Relaxed crystal structures

Pd4ZnGa2Al (P4/mmm), relaxed in PBE:
{"group": "P4/mmm", "cell": {"a": 4.322, "c": 6.301}, "sites": [["Al", "1a", 0, 0, 0], ["Zn", "1d", 0.5, 0.5, 0.5], ["Ga", "1b", 0, 0, 0.5], ["Ga", "1c", 0.5, 0.5, 0], ["Pd", "4i", 0, 0.5, 0.2439]]}

Pd3AuGa4 (R3), relaxed in PBE:
{"group": "R3", "cell": {"a": 7.084, "c": 8.709}, "sites": [["Au", "3a", 0, 0, 0.142], ["Pd", "9b", 0.0679, 0.6438, 0.2868], ["Ga", "3a", 0, 0, 0.8362], ["Ga", "9b", 0.2657, 0.0346, 0.3945]]}

PdAuGa2 (P21), relaxed in PBE:
{"group": "P2_1", "cell": {"a": 5.06, "b": 5.2, "c": 4.984, "beta": 90.46}, "sites": [["Au", "2a", 0.1586, 0.142, 0.8896], ["Pd", "2a", 0.3386, 0.8464, 0.3837], ["Ga", "2a", 0.8265, 0.8471, 0.5953], ["Ga", "2a", 0.6547, 0.1554, 0.1138]]}

Pd2Au2ZnGa3 (P1), relaxed in r2SCAN:
{"group": "P1", "cell": {"a": 4.988, "b": 4.973, "c": 4.999, "alpha": 90.16, "beta": 89.83, "gamma": 89.81}, "sites": [["Au", "1a", 0.146, 0.142, 0.891], ["Au", "1a", 0.8568, 0.6423, 0.0977], ["Pd", "1a", 0.3457, 0.8484, 0.3906], ["Pd", "1a", 0.6499, 0.3569, 0.6002], ["Ga", "1a", 0.8259, 0.8577, 0.5783], ["Ga", "1a", 0.1703, 0.3439, 0.4035], ["Zn", "1a", 0.6469, 0.1575, 0.098], ["Ga", "1a", 0.3601, 0.6595, 0.896]]}
